Relaxed crystal structures

Li3Pd2H2 (I4/mmm), relaxed in r2SCAN:
{"group": "I4/mmm", "cell": {"a": 2.999, "c": 16.311}, "sites": [["Li", "2b", 0, 0, 0.5], ["Pd", "4e", 0, 0, 0.0855], ["H", "4e", 0, 0, 0.1917], ["Li", "4e", 0, 0, 0.3151]]}

Li8Pd5H6 (I4/mmm), relaxed in r2SCAN:
{"group": "I4/mmm", "cell": {"a": 3.031, "c": 42.816}, "sites": [["Pd", "2a", 0, 0, 0], ["Pd", "4e", 0, 0, 0.0662], ["Pd", "4e", 0, 0, 0.3105], ["Li", "4e", 0, 0, 0.4673], ["Li", "4e", 0, 0, 0.398], ["Li", "4e", 0, 0, 0.1524], ["Li", "4e", 0, 0, 0.2249], ["H", "4e", 0, 0, 0.1066], ["H", "4e", 0, 0, 0.3495], ["H", "4e", 0, 0, 0.2713]]}

Li7Pd4H6 (I4/mmm), no spin, relaxed in r2SCAN:
{"group": "I4/mmm", "cell": {"a": 3.044, "c": 36.904}, "sites": [["Li", "2b", 0, 0, 0.5], ["Pd", "4e", 0, 0, 0.0374], ["Pd", "4e", 0, 0, 0.32], ["Li", "4e", 0, 0, 0.4207], ["Li", "4e", 0, 0, 0.1373], ["Li", "4e", 0, 0, 0.2209], ["H", "4e", 0, 0, 0.0845], ["H", "4e", 0, 0, 0.3652], ["H", "4e", 0, 0, 0.2745]]}

Li8Pd5H7 (I4mm), no spin, relaxed in r2SCAN:
{"group": "I4mm", "cell": {"a": 3.049, "c": 43.497}, "sites": [["Pd", "2a", 0, 0, 0], ["Pd", "2a", 0, 0, 0.0791], ["Pd", "2a", 0, 0, 0.698], ["Pd", "2a", 0, 0, 0.3166], ["Pd", "2a", 0, 0, 0.9369], ["H", "2a", 0, 0, 0.0406], ["H", "2a", 0, 0, 0.1179], ["H", "2a", 0, 0, 0.6595], ["H", "2a", 0, 0, 0.7365], ["H", "2a", 0, 0, 0.278], ["H", "2a", 0, 0, 0.355], ["H", "2a", 0, 0, 0.8973], ["Li", "2a", 0, 0, 0.5388], ["Li", "2a", 0, 0, 0.6136], ["Li", "2a", 0, 0, 0.1629], ["Li", "2a", 0, 0, 0.2328], ["Li", "2a", 0, 0, 0.782], ["Li", "2a", 0, 0, 0.8525], ["Li", "2a", 0, 0, 0.4016], ["Li", "2a", 0, 0, 0.4686]]}

Li4Pd3H3 (P4/mmm), relaxed in r2SCAN:
{"group": "P4/mmm", "cell": {"a": 3.017, "c": 22.96}, "sites": [["Pd", "1a", 0, 0, 0], ["Pd", "2g", 0, 0, 0.1228], ["Pd", "2g", 0, 0, 0.2729], ["Pd", "1d", 0.5, 0.5, 0.5], ["Li", "2h", 0.5, 0.5, 0.0613], ["Li", "2h", 0.5, 0.5, 0.1962], ["Li", "2h", 0.5, 0.5, 0.3397], ["Li", "2g", 0, 0, 0.4329], ["H", "2g", 0, 0, 0.1997], ["H", "2g", 0, 0, 0.347], ["H", "2h", 0.5, 0.5, 0.4269]]}
